Relaxed crystal structures

Pd2MnSb (Fm-3m), relaxed in PBE:
{"group": "Fm-3m", "cell": {"a": 6.474}, "sites": [["Pd", "8c", 0.25, 0.25, 0.25], ["Mn", "4a", 0, 0, 0], ["Sb", "4b", 0.5, 0.5, 0.5]]}

Mn2CoSb (F-43m), relaxed in PBE:
{"group": "F-43m", "cell": {"a": 5.986}, "sites": [["Co", "4c", 0.25, 0.25, 0.25], ["Mn", "4d", 0.75, 0.75, 0.75], ["Mn", "4a", 0, 0, 0], ["Sb", "4b", 0.5, 0.5, 0.5]]}
